Relaxed crystal structures

Ba9MnSn8Ge9 (R3m), relaxed in r2SCAN:
{"group": "R3m", "cell": {"a": 13.427, "c": 16.474}, "sites": [["Mn", "3a", 0, 0, 0.0226], ["Sn", "3a", 0, 0, 0.3346], ["Sn", "3a", 0, 0, 0.6637], ["Sn", "18c", 0.3357, 0.0002, 0.0005], ["Ge", "9b", 0.1077, 0.8923, 0.0494], ["Ge", "9b", 0.4452, 0.5548, 0.0668], ["Ge", "9b", 0.7766, 0.2234, 0.0646], ["Ba", "9b", 0.8892, 0.1108, 0.8582], ["Ba", "9b", 0.2207, 0.7793, 0.8522], ["Ba", "9b", 0.5531, 0.4469, 0.8507]]}

Ba9MnSn9Ge8 (R3m), relaxed in r2SCAN:
{"group": "R3m", "cell": {"a": 13.533, "c": 16.414}, "sites": [["Mn", "3a", 0, 0, 0.971], ["Ge", "3a", 0, 0, 0.3359], ["Ge", "3a", 0, 0, 0.6662], ["Ge", "18c", 0.3367, 0.0004, -0.0011], ["Sn", "9b", 0.8868, 0.1132, 0.9444], ["Sn", "9b", 0.2236, 0.7764, 0.9354], ["Sn", "9b", 0.5552, 0.4448, 0.9351], ["Ba", "9b", 0.1128, 0.8872, 0.1215], ["Ba", "9b", 0.445, 0.555, 0.1245], ["Ba", "9b", 0.7785, 0.2215, 0.1242]]}
